Relaxed structures: Zr2ZnC

The outermost plane of Zn on both faces of a (001) film of Zr2ZnC was replaced by Li, Cd or Hg. The film has 16 atoms in its cell. They relaxed, at the in-plane lattice that an earlier step gave it.

A (001) film of Zr2ZnC, about 9 Å thick (on the ordered crystal's own axes), relaxed in PBEsol (Quantum ESPRESSO):
16
Lattice="8.7052 0.0007 0 -0.6185 3.2219 0 0 0 19.8098" pbc="T T F"
Zr 4.812 0.924 6.5
C 3.002 2.247 6.458
Zn 7.742 1.486 6.584
Zr 1.787 0.343 6.771
C 5.095 0.978 8.717
Zn 0.375 1.742 8.842
Zr 3.212 2.287 8.786
Zr 6.303 2.88 8.794
Zr 1.784 0.342 11.016
Zr 4.875 0.936 11.024
Zn 7.712 1.48 10.968
C 2.992 2.245 11.093
Zr 6.3 2.88 13.039
Zn 0.345 1.737 13.226
Zr 3.275 2.299 13.309
C 5.084 0.976 13.352

A (001) film of Zr2ZnC, about 9 Å thick (on the ordered crystal's own axes), with Li for the outermost Zn, relaxed in PBEsol (Quantum ESPRESSO):
16
Lattice="8.7052 0.0007 0 -0.6185 3.2219 0 0 0 19.901" pbc="T T F"
Li 7.589 1.457 6.088
Zr 4.668 0.896 6.528
C 2.867 2.221 6.537
Zr 1.714 0.329 6.933
C 5.083 0.976 8.719
Zr 6.286 2.877 8.717
Zn 0.332 1.734 8.921
Zr 3.179 2.281 8.867
Zr 4.908 0.942 11.034
Zn 7.754 1.488 10.98
Zr 1.801 0.346 11.184
C 3.004 2.247 11.182
Zr 6.372 2.894 12.968
C 5.219 1.002 13.364
Zr 3.419 2.327 13.373
Li 0.498 1.766 13.813

A (001) film of Zr2ZnC, about 9 Å thick (on the ordered crystal's own axes), with Cd for the outermost Zn, relaxed in PBEsol (Quantum ESPRESSO):
16
Lattice="8.7052 0.0007 0 -0.6185 3.2219 0 0 0 19.901" pbc="T T F"
Cd 7.706 1.479 6.351
Zr 4.76 0.914 6.533
C 2.971 2.241 6.508
Zr 1.786 0.343 6.844
C 5.1 0.979 8.75
Zr 3.21 2.287 8.838
Zr 6.298 2.879 8.837
Zn 0.371 1.741 8.899
Zn 7.716 1.481 11.002
Zr 1.788 0.343 11.064
Zr 4.876 0.936 11.063
C 2.987 2.244 11.151
Zr 6.301 2.88 13.057
C 5.115 0.982 13.393
Zr 3.327 2.309 13.368
Cd 0.381 1.743 13.55

A (001) film of Zr2ZnC, about 9 Å thick (on the ordered crystal's own axes), with Hg for the outermost Zn, relaxed in PBEsol (Quantum ESPRESSO):
16
Lattice="8.7052 0.0007 0 -0.6185 3.2219 0 0 0 19.901" pbc="T T F"
Hg 7.706 1.479 6.409
Zr 4.767 0.915 6.53
C 2.969 2.24 6.504
Zr 1.771 0.34 6.816
C 5.09 0.977 8.752
Zr 3.207 2.286 8.836
Zr 6.29 2.878 8.819
Zn 0.393 1.746 8.922
Zn 7.694 1.477 10.979
Zr 1.797 0.345 11.082
Zr 4.88 0.937 11.065
C 2.997 2.246 11.149
Zr 6.316 2.883 13.085
C 5.118 0.982 13.397
Zr 3.319 2.307 13.371
Hg 0.381 1.743 13.492
